Relaxed surfaces of SrLiBi (Pnma)

Miller indices refer to the conventional cell with roughly a = 8.1 Å, b = 4.8 Å, c = 8.6 Å. A slab's termination, or an adsorbate's site, needn't be the most stable one. Unless it was free, the lattice is the bulk crystal's, which may come from another functional.

A (101) slab (8 Bi, 8 Li and 8 Sr atoms), relaxed in r2SCAN+rVV10:
24
Lattice="4.8935 0 0 0 11.8455 0 0 0 25.0738" pbc="T T F"
Sr 3.67 1.994 7.759
Bi 1.223 11.488 7.837
Sr 1.223 8.229 7.999
Li 3.67 5.705 8.475
Bi 1.223 4.422 8.668
Li 3.67 10.782 9.017
Li 1.223 1.655 10.036
Bi 3.67 8.052 10.304
Li 1.223 6.556 10.906
Sr 3.67 4.314 11.305
Sr 1.223 10.425 11.315
Bi 3.67 0.992 11.522
Bi 1.223 5.248 13.552
Sr 1.223 1.926 13.769
Sr 3.67 7.661 13.759
Li 3.67 11.53 14.168
Bi 1.223 10.034 14.769
Li 3.67 4.585 15.038
Li 1.223 7.304 16.056
Bi 3.67 1.819 16.406
Li 1.223 0.536 16.598
Sr 3.67 9.857 17.075
Bi 3.67 6.598 17.237
Sr 1.223 4.246 17.315

A (210) slab (16 Bi, 16 Li and 16 Sr atoms), relaxed in r2SCAN+rVV10:
48
Lattice="8.5978 0 0 0 12.7349 0 0 0 26.684" pbc="T T F"
Bi 5.237 0.422 7.761
Bi 7.659 6.789 7.761
Sr 6.909 3.448 7.903
Sr 5.987 9.815 7.903
Li 7.867 0.016 8.588
Li 5.029 6.384 8.588
Li 3.604 2.39 8.9
Li 0.695 8.758 8.9
Sr 1.685 5.48 9.426
Sr 2.614 11.848 9.426
Bi 0.853 2.111 9.603
Bi 3.446 8.479 9.603
Bi 5.021 4.251 10.714
Bi 7.876 10.618 10.714
Sr 6.066 0.92 11.051
Sr 6.831 7.288 11.051
Li 7.95 3.643 11.532
Li 4.947 10.01 11.532
Li 0.655 0.136 11.938
Li 3.644 6.503 11.938
Sr 2.507 2.845 12.564
Sr 1.792 9.213 12.564
Bi 0.807 5.852 12.753
Bi 3.492 12.219 12.753
Bi 7.791 1.67 13.931
Bi 5.106 8.037 13.931
Sr 6.09 4.676 14.12
Sr 6.806 11.044 14.12
Li 4.954 1.018 14.746
Li 7.943 7.386 14.746
Li 0.648 3.879 15.152
Li 3.651 10.246 15.152
Sr 1.767 0.234 15.633
Sr 2.532 6.601 15.633
Bi 3.577 3.271 15.97
Bi 0.722 9.638 15.97
Bi 7.745 5.41 17.081
Bi 5.152 11.778 17.081
Sr 6.913 2.041 17.258
Sr 5.984 8.409 17.258
Li 4.994 5.131 17.784
Li 7.903 11.499 17.784
Li 3.569 1.138 18.096
Li 0.73 7.505 18.096
Sr 1.688 4.074 18.781
Sr 2.611 10.441 18.781
Bi 0.938 0.732 18.923
Bi 3.36 7.1 18.923

A (100) slab (8 Bi, 8 Li and 8 Sr atoms), relaxed in r2SCAN+rVV10:
24
Lattice="4.8935 0 0 0 8.5978 0 0 0 31.6349" pbc="T T F"
Sr 1.223 2.624 8.008
Li 1.223 7.713 9.003
Bi 3.67 0.868 9.33
Bi 1.223 5.076 10.021
Li 3.67 3.718 10.454
Sr 3.67 6.82 11.617
Sr 1.223 1.847 11.815
Li 1.223 4.969 13.068
Bi 3.67 3.481 13.61
Bi 1.223 7.812 13.95
Li 3.67 0.651 14.502
Sr 3.67 6.101 15.755
Sr 1.223 2.497 15.88
Li 1.223 7.946 17.133
Bi 3.67 0.786 17.685
Bi 1.223 5.117 18.025
Li 3.67 3.629 18.567
Sr 3.67 6.751 19.82
Sr 1.223 1.778 20.018
Li 1.223 4.88 21.181
Bi 3.67 3.521 21.613
Bi 1.223 7.73 22.305
Li 3.67 0.885 22.632
Sr 3.67 5.974 23.627

A (013) slab (20 Bi, 20 Li and 20 Sr atoms), relaxed in r2SCAN+rVV10:
60
Lattice="8.1482 0 0 0 17.0128 0 0 0 25.9206" pbc="T T F"
Li 0.926 7.156 7.528
Li 3.148 15.662 7.528
Bi 1.758 4.573 7.822
Bi 2.316 13.079 7.822
Sr 8.068 1.786 7.945
Sr 4.154 10.292 7.945
Li 7.086 5.152 8.039
Li 5.136 13.659 8.039
Bi 6.399 7.894 8.108
Bi 5.823 16.4 8.108
Sr 3.975 2.145 8.526
Sr 0.099 10.652 8.526
Sr 3.98 6.125 9.847
Sr 0.094 14.632 9.847
Li 1.249 3.5 10.424
Li 2.825 12.006 10.424
Bi 1.738 0.583 10.468
Bi 6.274 3.578 10.477
Bi 2.336 9.089 10.468
Bi 5.948 12.085 10.477
Li 6.743 0.632 10.638
Li 5.479 9.138 10.638
Sr 8.117 6.578 10.83
Sr 4.106 15.085 10.83
Sr 3.988 1.95 12.684
Sr 0.086 10.456 12.684
Bi 2.215 4.912 12.789
Bi 1.859 13.418 12.789
Li 2.959 7.664 12.932
Li 1.115 16.17 12.932
Li 5.189 5.126 12.989
Li 7.033 13.633 12.989
Bi 5.933 7.878 13.132
Bi 6.289 16.385 13.132
Sr 8.062 2.334 13.236
Sr 4.161 10.841 13.236
Sr 0.032 6.212 15.091
Sr 4.043 14.718 15.091
Li 2.669 3.652 15.283
Li 1.405 12.158 15.283
Bi 2.2 0.706 15.444
Bi 1.874 9.212 15.444
Li 5.324 0.784 15.497
Bi 5.812 3.701 15.453
Li 6.899 9.291 15.497
Bi 6.41 12.208 15.453
Sr 4.168 6.665 16.073
Sr 8.054 15.172 16.073
Sr 8.049 2.138 17.395
Sr 4.173 10.645 17.395
Bi 1.749 4.897 17.813
Bi 2.325 13.403 17.813
Li 1.062 7.638 17.882
Li 3.012 16.145 17.882
Sr 3.994 2.498 17.975
Sr 0.08 11.005 17.975
Bi 6.39 8.217 18.098
Bi 5.833 16.724 18.098
Li 7.222 5.634 18.393
Li 5 14.141 18.393
